Relaxed structures from a DFT study of these cases:
- an O vacancy with added 2 H near the interface of orthorhombic Hf0.5Zr0.5O2(100) on amorphous SiO2
- an O vacancy near the interface of orthorhombic Hf0.5Zr0.5O2(100) on amorphous SiO2

They can include metastable forms and reference structures, such as a clean host or a free molecule. Learned potentials proposed many of the starting structures, and made any amorphous part.

A periodic cell (H2Hf25O173Si37Zr25, charge +2), relaxed in r2SCAN:
262
Lattice="11.3069 0 0 0.0483 11.343 0 0 0 25.8547" pbc="T T T"
O 11.171 10.282 0.038
O 6.717 1.065 0.143
O 2.854 6.009 0.152
O 4.928 7.653 0.208
O 7.246 8.839 0.241
O 9.291 1.875 0.277
O 0.315 6.771 0.31
O 4.859 4.106 0.397
O 2.435 10.916 0.376
Zr 2.421 1.843 0.932
Zr 9.099 4.114 0.918
Hf 1.073 4.958 0.894
Hf 3.537 9.271 1
Zr 11.273 8.604 1.167
Zr 6.816 10.692 1.25
Hf 5.909 2.77 1.338
Zr 4.629 5.838 1.263
Hf 10.455 0.61 1.426
Hf 8.216 7.4 1.375
O 8.785 10.733 1.738
O 4.246 1.595 1.781
O 10.902 3.693 1.82
O 6.577 6.198 1.845
O 1.842 8.455 1.872
O 7.679 3.327 2.418
O 2.022 3.421 2.429
O 5.307 10.105 2.402
O 0.921 1.097 2.472
O 9.893 7.93 2.543
O 8.883 5.611 2.575
O 4.149 7.935 2.644
O 6.49 1.027 2.731
O 3.215 5.602 2.662
O 11.027 10.235 2.693
O 0.696 6.137 2.941
O 5.282 4.019 3.006
O 7.468 8.674 2.963
O 9.777 1.62 3.114
O 2.995 10.747 3.079
Zr 4.593 0.519 3.603
Zr 0.256 2.859 3.594
Zr 7.044 5.121 3.621
Zr 2.402 7.344 3.587
Zr 9.249 9.702 3.699
Hf 5.628 8.609 3.939
Hf 7.941 1.819 3.997
Hf 3.417 4.09 3.993
Hf 10.291 6.308 3.986
Hf 1.237 10.894 3.986
O 3.476 1.994 4.47
O 10.313 4.242 4.514
O 5.806 6.542 4.466
O 1.231 8.8 4.509
O 8.08 11.107 4.528
O 9.562 8.098 5.045
O 5.048 10.349 5.04
O 0.493 1.299 5.062
O 7.29 3.563 5.055
O 2.75 5.835 5.123
O 1.661 3.579 5.217
O 8.451 5.84 5.217
O 6.163 1.303 5.317
O 3.934 8.105 5.273
O 10.697 10.391 5.296
O 4.669 4.266 5.716
O 0.162 6.528 5.723
O 6.949 8.821 5.677
O 9.15 2.018 5.781
O 2.433 11.086 5.775
Zr 2.304 1.817 6.261
Zr 9.099 4.094 6.265
Zr 4.584 6.362 6.252
Zr 0.062 8.631 6.26
Zr 6.841 10.891 6.264
Hf 10.349 0.637 6.61
Hf 5.849 2.888 6.621
Hf 1.375 5.166 6.62
Hf 8.117 7.437 6.567
Hf 3.627 9.683 6.612
O 6.428 6.242 7.118
O 1.913 8.55 7.143
O 4.13 1.733 7.184
O 10.955 3.999 7.169
O 8.669 10.842 7.176
O 9.876 7.958 7.638
O 0.811 1.156 7.666
O 7.614 3.439 7.71
O 3.156 5.675 7.704
O 5.37 10.258 7.674
O 8.774 5.685 7.849
O 2.025 3.412 7.894
O 4.272 8.002 7.894
O 11.01 10.24 7.882
O 6.516 1.175 7.951
O 7.494 8.577 8.334
O 5.259 3.964 8.419
O 0.76 6.274 8.362
O 9.771 1.778 8.483
O 3.012 10.825 8.489
Zr 4.733 0.642 8.941
Zr 0.218 2.931 8.879
Zr 6.94 5.234 8.904
Zr 2.511 7.456 8.885
Zr 9.156 9.756 8.913
Hf 10.202 6.419 9.144
Hf 1.133 10.881 9.163
Hf 7.884 1.946 9.27
Hf 3.436 4.117 9.283
Hf 5.688 8.729 9.299
O 5.699 6.618 9.698
O 1.252 8.832 9.681
O 10.274 4.309 9.847
O 8.192 11.304 9.904
O 3.515 1.992 9.956
O 9.639 8.155 10.211
O 0.602 1.258 10.278
O 2.745 5.858 10.27
O 5.148 10.495 10.285
O 7.37 3.716 10.45
O 8.409 6.049 10.429
O 10.708 10.379 10.475
O 6.182 1.519 10.62
O 1.625 3.603 10.57
O 3.932 8.209 10.617
H 10.07 2.539 10.801
O 7.056 9.012 10.935
O 4.668 4.298 11.031
O 11.295 6.521 11.028
O 9.252 2.218 11.212
Zr 0.178 8.568 11.426
O 2.142 10.847 11.443
Zr 2.282 1.774 11.514
Zr 4.479 6.374 11.465
Zr 9.014 4.458 11.574
Zr 6.769 11.04 11.643
Hf 10.158 0.393 11.838
Hf 1.239 5.255 11.896
Hf 8.255 7.669 11.856
Hf 5.932 3.097 12.132
O 6.414 6.436 12.182
H 1.503 10.81 12.192
O 1.85 8.221 12.329
O 10.867 3.963 12.48
Hf 3.511 9.355 12.468
O 8.533 11.164 12.55
O 3.558 1.099 12.929
O 3.017 5.819 12.866
O 9.905 8.428 12.852
O 6.161 1.32 13.135
O 8.826 5.941 13.059
O 5.211 10.448 13.104
Si 0.222 2.654 13.244
O 1.894 3.254 13.185
O 7.515 3.908 13.219
O 11.143 10.543 13.156
O 4.643 7.756 13.26
O 7.302 8.364 13.549
O 4.547 3.481 13.573
Si 6.158 7.275 13.615
Si 4.851 0.575 13.787
O 0.781 5.883 13.771
Si 10.414 9.385 14.094
Si 7.871 5.22 14.207
O 2.754 9.822 14.24
Si 3.147 3.486 14.364
Si 2.254 6.107 14.359
O 6.537 6.073 14.66
O 11.106 2.556 14.766
O 0.349 8.689 14.824
O 2.824 4.837 15.178
O 2.554 7.41 15.239
O 9.255 9.659 15.173
Si 1.902 8.898 15.259
O 4.809 0.707 15.403
O 2.873 2.307 15.432
O 8.748 4.986 15.518
O 0.38 0.238 15.994
Si 11.087 1.728 16.155
Si 4.111 1.846 16.373
O 9.529 7.367 16.438
O 9.523 1.577 16.529
O 5.043 3.181 16.536
Si 9.228 8.954 16.663
Si 9.456 5.785 16.766
O 1.799 9.516 16.759
O 10.857 5.032 17.056
O 0.568 2.63 17.238
Si 0.567 10.48 17.201
O 7.5 3.055 17.282
O 7.795 9.147 17.43
O 10.475 9.662 17.437
Si 6.053 3.576 17.749
Si 8.714 2.15 17.807
O 3.674 1.395 17.866
Si 11.119 3.789 18.088
O 8.672 5.575 18.14
O 6.132 5.149 18.151
O 0.87 11.34 18.532
O 8.114 0.906 18.627
O 9.759 3.074 18.644
Si 7.075 8.91 18.903
O 5.578 2.724 19.036
Si 7.361 5.805 19.027
O 5.458 9.039 19.164
Si 4.26 1.837 19.34
O 0.697 4.277 19.321
O 7.331 7.379 19.307
O 1.254 6.871 19.666
O 7.773 9.966 19.907
Si 8.445 0.063 19.962
Si 0.309 10.932 19.998
O 4.706 0.517 20.13
O 0.55 9.353 20.069
O 10.063 11.226 20.112
O 3.301 2.656 20.376
O 7.489 5.051 20.442
Si 1.158 5.404 20.353
O 3.075 8.696 20.38
Si 1.542 8.204 20.551
Si 4.679 8.769 20.586
O 2.626 5.094 20.923
O 0.988 0.423 21.151
O 7.967 0.927 21.216
O 5.084 4.368 21.178
O 5.186 7.417 21.329
Si 3.577 3.905 21.41
O 0.169 5.488 21.643
Si 4.688 0.137 21.709
Si 6.58 4.609 21.701
O 5.048 9.907 21.684
O 1.083 7.903 22.084
O 7.192 3.249 22.295
O 3.269 0.407 22.378
Si 7.23 1.651 22.417
O 5.752 1.017 22.549
Si 1.699 0.639 22.563
O 6.486 5.757 22.844
Si 0.44 6.59 22.804
Si 5.453 7.006 22.873
O 3.394 3.662 23.014
O 1.403 2.12 23.153
O 4.072 6.674 23.64
O 10.388 6.762 23.661
O 6.16 8.21 23.728
O 1.229 10.912 23.68
O 8.094 1.374 23.77
O 1.586 6.172 23.859
Si 2.523 2.846 24.108
Si 2.802 6.925 24.635
O 3.319 1.737 24.967
O 2.63 8.457 25.145
Si 10.173 6.442 25.245
Si 5.871 8.675 25.224
Si 7.92 1.893 25.26
Si 1.129 11.103 25.259
O 1.87 3.582 25.464
O 10.666 4.786 25.496
O 7.427 3.397 25.627
O 5.194 10.099 25.616
O 0.588 1.23 25.792
O 8.627 5.899 25.807
O 9.667 7.991 25.838

A periodic cell (H2Hf25O173Si37Zr25, charge +1, net moment 1 μB), relaxed in r2SCAN:
262
Lattice="11.3069 0 0 0.0483 11.343 0 0 0 25.8547" pbc="T T T"
O 11.179 10.263 0.045
O 6.725 1.047 0.145
O 2.86 5.998 0.144
O 4.935 7.644 0.22
O 9.298 1.849 0.261
O 0.33 6.767 0.3
O 7.254 8.834 0.25
O 4.875 4.102 0.388
O 2.44 10.912 0.379
Zr 2.416 1.832 0.946
Zr 9.101 4.099 0.921
Hf 1.081 4.957 0.923
Hf 3.545 9.277 1.034
Zr 11.277 8.588 1.185
Hf 5.908 2.758 1.338
Zr 4.631 5.826 1.276
Zr 6.821 10.683 1.272
Hf 10.453 0.597 1.437
Hf 8.217 7.386 1.384
O 8.787 10.728 1.747
O 4.246 1.585 1.781
O 10.904 3.671 1.816
O 6.582 6.187 1.844
O 1.847 8.44 1.871
O 7.677 3.309 2.412
O 2.018 3.402 2.428
O 5.298 10.086 2.405
O 0.922 1.08 2.478
O 3.195 5.581 2.65
O 8.885 5.595 2.568
O 4.148 7.913 2.647
O 9.891 7.917 2.551
O 6.483 1.009 2.743
O 11.021 10.224 2.705
O 0.687 6.122 2.925
O 5.277 4.017 2.992
O 7.468 8.673 2.96
O 9.774 1.609 3.111
O 2.991 10.725 3.065
Zr 4.583 0.507 3.62
Zr 0.25 2.842 3.607
Zr 7.047 5.106 3.627
Zr 2.405 7.329 3.602
Zr 9.252 9.687 3.723
Hf 7.941 1.802 4.016
Hf 3.415 4.072 3.999
Hf 10.29 6.294 3.997
Hf 5.63 8.597 3.95
Hf 1.236 10.879 4
O 3.472 1.982 4.467
O 10.309 4.228 4.506
O 5.807 6.53 4.453
O 1.225 8.786 4.502
O 8.088 11.094 4.548
O 9.559 8.083 5.048
O 5.049 10.339 5.043
O 0.485 1.284 5.074
O 7.287 3.546 5.051
O 2.744 5.811 5.114
O 1.655 3.56 5.209
O 8.449 5.825 5.204
O 6.169 1.289 5.335
O 3.926 8.088 5.255
O 10.701 10.371 5.327
O 4.675 4.249 5.704
O 0.163 6.514 5.713
O 6.949 8.814 5.672
O 9.153 1.996 5.776
O 2.438 11.08 5.752
Zr 2.274 1.81 6.285
Zr 9.098 4.075 6.274
Zr 4.573 6.347 6.25
Zr 0.069 8.616 6.285
Zr 6.844 10.885 6.296
Hf 5.846 2.878 6.642
Hf 1.365 5.136 6.634
Hf 8.117 7.429 6.569
Hf 3.624 9.68 6.612
Hf 10.348 0.621 6.662
O 6.416 6.239 7.097
O 1.923 8.529 7.126
O 4.125 1.725 7.172
O 10.941 3.984 7.162
O 8.661 10.825 7.236
O 9.875 7.957 7.636
O 0.818 1.135 7.694
O 7.607 3.437 7.714
O 3.15 5.657 7.692
O 5.373 10.238 7.674
O 8.758 5.687 7.817
O 1.997 3.401 7.888
O 4.282 7.981 7.857
O 11.016 10.228 7.945
O 6.514 1.147 7.985
O 0.758 6.27 8.336
O 7.504 8.566 8.324
O 9.738 1.754 8.434
O 5.231 3.954 8.414
O 3.022 10.804 8.418
Zr 4.687 0.669 8.934
Zr 0.173 2.899 8.935
Zr 6.918 5.243 8.901
Zr 2.532 7.416 8.867
Zr 9.203 9.723 8.947
Hf 10.201 6.369 9.129
Hf 7.901 1.988 9.32
Hf 3.411 4.074 9.321
Hf 5.686 8.712 9.268
Hf 1.196 10.86 9.266
O 5.674 6.633 9.68
O 1.264 8.779 9.662
O 10.226 4.335 9.762
O 3.47 1.997 9.942
O 8.349 11.331 10.104
O 9.638 8.093 10.197
O 0.456 1.232 10.289
O 2.734 5.838 10.277
O 5.14 10.482 10.274
O 7.276 3.746 10.411
O 8.382 6.015 10.398
O 1.548 3.562 10.508
O 6.14 1.489 10.595
O 3.894 8.24 10.575
O 10.743 10.293 10.572
O 7.091 9.037 10.88
O 11.321 6.436 11.019
O 9.094 2.264 11.1
O 4.643 4.312 11.062
O 2.262 10.92 11.197
Zr 0.201 8.457 11.373
Zr 9.037 4.356 11.495
Zr 4.448 6.44 11.475
Hf 10.024 0.582 11.601
Zr 2.203 1.69 11.578
Zr 6.659 11.032 11.579
Hf 8.248 7.632 11.809
Hf 1.279 5.134 11.941
Hf 5.929 3.119 12.131
O 6.409 6.482 12.146
Hf 3.366 9.58 12.349
O 1.838 8.312 12.367
O 10.856 3.936 12.466
O 8.469 11.143 12.711
O 9.911 8.549 12.795
O 3.009 5.895 12.861
O 3.545 1.037 12.968
O 2.112 3.341 13.03
O 8.848 5.953 13.01
O 6.173 1.296 13.114
Si 11.178 2.462 13.137
O 5.211 10.439 13.096
O 7.505 3.937 13.202
O 4.636 7.824 13.21
O 10.944 10.779 13.399
O 7.321 8.403 13.49
O 4.666 3.485 13.639
Si 6.138 7.344 13.568
H 8.373 11.229 13.668
Si 4.863 0.567 13.794
O 0.78 5.891 13.78
H 0.296 11.186 13.99
Si 10.333 9.371 14.117
Si 7.873 5.265 14.151
O 2.691 9.923 14.23
Si 3.186 3.525 14.292
Si 2.256 6.137 14.353
O 6.558 6.146 14.618
O 0.057 2.572 14.726
O 0.318 8.765 14.817
O 2.876 4.873 15.144
O 2.526 7.456 15.23
Si 1.897 8.946 15.233
O 9.163 9.625 15.19
O 4.85 0.722 15.413
O 2.922 2.357 15.4
O 8.731 5.017 15.491
O 0.394 0.262 15.971
Si 11.188 1.801 16.118
Si 4.137 1.885 16.349
O 9.601 1.701 16.448
O 9.545 7.366 16.465
O 5.1 3.188 16.561
Si 9.452 5.771 16.749
Si 9.199 8.936 16.689
O 1.769 9.538 16.755
O 10.857 5.022 17.038
O 0.65 2.659 17.244
Si 0.541 10.502 17.194
O 7.549 3.038 17.337
O 7.771 9.128 17.45
O 10.439 9.697 17.417
O 3.677 1.432 17.846
Si 8.804 2.155 17.786
Si 6.094 3.554 17.784
Si 11.172 3.805 18.083
O 8.687 5.566 18.14
O 6.159 5.124 18.202
O 0.73 0.057 18.516
O 8.295 0.842 18.564
O 9.833 3.063 18.656
Si 7.075 8.898 18.93
O 5.615 2.679 19.059
Si 7.393 5.796 19.052
O 5.461 9.012 19.185
Si 4.262 1.832 19.33
O 0.745 4.304 19.312
O 7.363 7.372 19.336
O 1.305 6.878 19.671
O 7.765 9.983 19.908
Si 8.484 0.057 19.963
O 0.623 9.367 19.982
Si 0.321 10.937 20.006
O 4.652 0.485 20.11
O 10.075 11.151 20.253
O 3.328 2.665 20.38
Si 1.201 5.415 20.363
O 3.1 8.696 20.443
O 7.533 5.055 20.473
Si 1.561 8.214 20.553
Si 4.704 8.762 20.62
O 2.664 5.099 20.94
O 1.042 0.414 21.14
O 7.953 0.992 21.145
O 5.121 4.361 21.197
Si 3.609 3.903 21.426
O 5.219 7.412 21.353
O 0.195 5.501 21.637
Si 4.692 0.136 21.698
Si 6.613 4.615 21.727
O 5.097 9.915 21.692
O 1.022 7.944 22.064
O 7.232 3.264 22.328
O 3.288 0.381 22.404
Si 7.243 1.663 22.4
O 5.756 1.05 22.499
Si 1.719 0.632 22.575
Si 0.438 6.61 22.802
O 6.513 5.761 22.87
Si 5.474 7.005 22.902
O 3.414 3.655 23.024
O 1.424 2.118 23.148
O 4.09 6.667 23.651
O 10.387 6.748 23.662
O 6.172 8.215 23.746
O 1.225 10.91 23.682
O 8.086 1.34 23.755
O 1.607 6.212 23.831
Si 2.535 2.843 24.123
Si 2.816 6.934 24.646
O 3.326 1.729 24.973
O 2.651 8.465 25.148
Si 5.874 8.672 25.246
Si 7.924 1.869 25.252
Si 10.18 6.43 25.253
Si 1.131 11.091 25.268
O 1.875 3.578 25.471
O 10.677 4.78 25.506
O 7.437 3.376 25.612
O 5.198 10.096 25.63
O 0.589 1.218 25.793
O 8.631 5.885 25.805
O 9.673 7.976 25.845

A periodic cell (H2Hf25O173Si37Zr25, charge +1, net moment 1 μB), relaxed in r2SCAN:
262
Lattice="11.3069 0 0 0.0483 11.343 0 0 0 25.8547" pbc="T T T"
O 11.175 10.259 0.031
O 6.72 1.044 0.133
O 2.851 5.998 0.13
O 9.294 1.842 0.248
O 4.923 7.649 0.22
O 0.326 6.762 0.287
O 7.247 8.83 0.252
O 4.871 4.101 0.377
O 2.434 10.913 0.37
Zr 2.412 1.828 0.939
Zr 9.098 4.091 0.913
Hf 1.076 4.956 0.922
Hf 3.538 9.286 1.046
Zr 11.276 8.584 1.17
Hf 5.903 2.755 1.326
Zr 4.624 5.825 1.263
Zr 6.82 10.684 1.265
Hf 10.452 0.592 1.425
Hf 8.214 7.379 1.378
O 8.787 10.719 1.735
O 4.243 1.579 1.771
O 10.902 3.665 1.808
O 6.575 6.182 1.835
O 1.842 8.432 1.867
O 7.674 3.303 2.399
O 2.015 3.395 2.426
O 5.306 10.076 2.402
O 0.922 1.073 2.464
O 9.894 7.909 2.54
O 3.19 5.573 2.637
O 8.88 5.59 2.563
O 6.479 1.006 2.728
O 4.143 7.909 2.652
O 11.023 10.217 2.69
O 0.684 6.112 2.917
O 5.275 4.01 2.983
O 7.472 8.656 2.961
O 2.995 10.713 3.04
O 9.773 1.604 3.097
Zr 4.587 0.498 3.611
Zr 0.25 2.835 3.599
Zr 7.043 5.1 3.619
Zr 2.403 7.318 3.599
Zr 9.253 9.679 3.712
Hf 5.632 8.586 3.949
Hf 7.94 1.796 4.001
Hf 3.416 4.065 3.991
Hf 10.288 6.287 3.991
Hf 1.24 10.871 3.985
O 3.476 1.974 4.456
O 10.31 4.222 4.496
O 5.806 6.52 4.451
O 1.232 8.779 4.496
O 8.084 11.086 4.526
O 7.287 3.539 5.038
O 9.562 8.076 5.042
O 5.048 10.331 5.034
O 0.489 1.273 5.053
O 2.746 5.802 5.105
O 1.658 3.55 5.205
O 8.45 5.819 5.205
O 6.167 1.281 5.318
O 3.932 8.079 5.264
O 10.707 10.362 5.303
O 4.676 4.242 5.698
O 0.168 6.507 5.706
O 6.95 8.806 5.668
O 2.446 11.069 5.737
O 9.153 1.991 5.757
Zr 4.573 6.338 6.25
Zr 2.288 1.798 6.278
Zr 9.098 4.066 6.267
Zr 0.071 8.611 6.275
Zr 6.843 10.877 6.284
Hf 10.35 0.611 6.632
Hf 5.848 2.863 6.63
Hf 1.363 5.125 6.628
Hf 8.12 7.425 6.566
Hf 3.627 9.673 6.615
O 10.941 3.979 7.149
O 6.417 6.244 7.101
O 1.922 8.518 7.127
O 4.127 1.727 7.175
O 8.673 10.804 7.19
O 9.882 7.943 7.629
O 0.816 1.123 7.66
O 7.608 3.434 7.703
O 3.148 5.646 7.682
O 5.38 10.227 7.664
O 8.765 5.682 7.823
O 1.995 3.386 7.883
O 4.275 7.975 7.877
O 11.03 10.218 7.917
O 6.509 1.144 7.964
O 0.757 6.261 8.343
O 7.506 8.559 8.328
O 9.742 1.75 8.409
O 5.246 3.958 8.403
O 3.026 10.805 8.413
Zr 0.165 2.865 8.913
Zr 6.926 5.24 8.894
Zr 2.523 7.409 8.866
Zr 9.211 9.723 8.92
Zr 4.713 0.641 8.957
Hf 10.2 6.37 9.134
Hf 1.196 10.866 9.248
Hf 7.893 1.966 9.307
Hf 3.436 4.049 9.289
Hf 5.694 8.711 9.279
O 5.666 6.616 9.698
O 1.273 8.777 9.675
O 10.26 4.336 9.774
O 3.499 1.998 9.947
O 8.321 11.312 9.982
O 9.636 8.092 10.199
O 0.534 1.237 10.252
O 2.736 5.805 10.26
O 5.154 10.46 10.265
O 7.268 3.747 10.402
O 8.392 6.003 10.403
O 1.56 3.555 10.481
O 10.737 10.313 10.535
O 6.17 1.47 10.611
O 3.878 8.212 10.619
O 7.055 8.975 10.909
O 9.076 2.251 11.078
O 4.631 4.297 11.067
O 0.029 6.443 11.059
O 2.287 10.911 11.206
Zr 0.178 8.493 11.37
Zr 9.036 4.332 11.48
Zr 4.466 6.405 11.471
Hf 9.872 0.495 11.631
Zr 2.219 1.674 11.573
Zr 6.716 10.991 11.669
Hf 1.289 5.056 11.814
Hf 8.242 7.617 11.825
Hf 5.955 3.086 12.11
O 6.414 6.416 12.164
Hf 3.347 9.561 12.341
O 1.773 8.353 12.427
O 10.881 3.931 12.464
O 8.457 11.034 12.59
O 2.842 6.001 12.808
O 9.899 8.521 12.809
O 3.531 1.077 13
O 2.182 3.416 12.995
O 8.873 5.914 13.02
O 6.141 1.29 13.13
Si 11.162 2.408 13.086
O 5.162 10.422 13.114
O 7.546 3.886 13.198
O 4.624 7.72 13.263
O 10.941 10.76 13.356
O 7.309 8.337 13.518
O 4.727 3.542 13.634
Si 6.141 7.266 13.594
Si 4.841 0.556 13.809
O 0.748 5.869 13.926
H 0.356 11.133 13.889
Si 7.893 5.212 14.15
Si 10.273 9.404 14.112
O 2.666 9.954 14.236
Si 3.245 3.553 14.258
Si 2.331 6.195 14.364
H 0.139 5.424 14.528
O 6.573 6.068 14.638
O 0.046 2.6 14.68
O 0.269 8.801 14.831
O 2.964 4.931 15.105
Si 1.846 9.005 15.238
O 9.117 9.619 15.195
O 2.479 7.504 15.252
O 4.814 0.725 15.429
O 2.936 2.425 15.389
O 8.775 5.003 15.49
O 0.361 0.285 15.958
Si 11.174 1.829 16.077
O 9.594 1.759 16.425
Si 4.127 1.909 16.351
O 9.514 7.37 16.484
O 5.112 3.195 16.572
Si 9.163 8.949 16.686
Si 9.426 5.782 16.775
O 1.727 9.58 16.766
O 10.862 5.058 17.022
O 0.656 2.699 17.186
Si 0.487 10.539 17.194
O 7.552 3.049 17.38
O 7.736 9.129 17.45
O 10.398 9.715 17.42
O 3.643 1.469 17.845
Si 8.821 2.17 17.787
Si 6.091 3.557 17.807
Si 11.19 3.823 18.06
O 6.151 5.129 18.226
O 8.68 5.552 18.165
O 0.648 0.111 18.512
O 8.357 0.838 18.559
O 9.861 3.081 18.646
Si 7.055 8.902 18.931
O 5.6 2.677 19.072
Si 7.384 5.802 19.076
O 5.442 8.999 19.185
Si 4.237 1.841 19.332
O 0.774 4.321 19.28
O 7.367 7.381 19.343
O 1.3 6.889 19.656
O 0.657 9.393 19.935
O 7.732 10.002 19.902
Si 8.484 0.057 19.967
Si 0.302 10.95 20.007
O 4.617 0.483 20.098
Si 1.207 5.427 20.349
O 10.057 11.104 20.313
O 3.314 2.677 20.389
O 7.53 5.067 20.498
Si 1.55 8.225 20.542
O 3.097 8.681 20.468
Si 4.699 8.757 20.628
O 2.67 5.119 20.932
O 1.036 0.43 21.129
O 7.942 1.019 21.122
O 5.118 4.364 21.206
Si 3.603 3.917 21.43
O 5.23 7.412 21.358
O 0.195 5.503 21.617
Si 4.679 0.139 21.687
Si 6.606 4.62 21.747
O 5.094 9.92 21.688
O 0.968 7.963 22.037
O 7.226 3.268 22.343
O 3.279 0.383 22.4
Si 7.235 1.667 22.392
O 5.746 1.056 22.478
Si 1.71 0.639 22.568
Si 0.419 6.618 22.784
O 6.503 5.761 22.892
Si 5.47 7.01 22.911
O 3.399 3.672 23.027
O 1.418 2.124 23.143
O 4.08 6.681 23.649
O 10.37 6.735 23.65
O 8.078 1.328 23.743
O 6.167 8.223 23.749
O 1.216 10.913 23.67
O 1.599 6.239 23.807
Si 2.527 2.847 24.121
Si 2.803 6.947 24.642
O 3.322 1.731 24.964
Si 7.92 1.864 25.24
Si 10.173 6.423 25.244
O 2.638 8.474 25.152
Si 5.865 8.675 25.25
Si 1.127 11.089 25.256
O 1.868 3.576 25.47
O 10.673 4.775 25.499
O 7.435 3.372 25.598
O 5.192 10.1 25.632
O 0.584 1.216 25.781
O 8.626 5.878 25.8
O 9.667 7.969 25.835
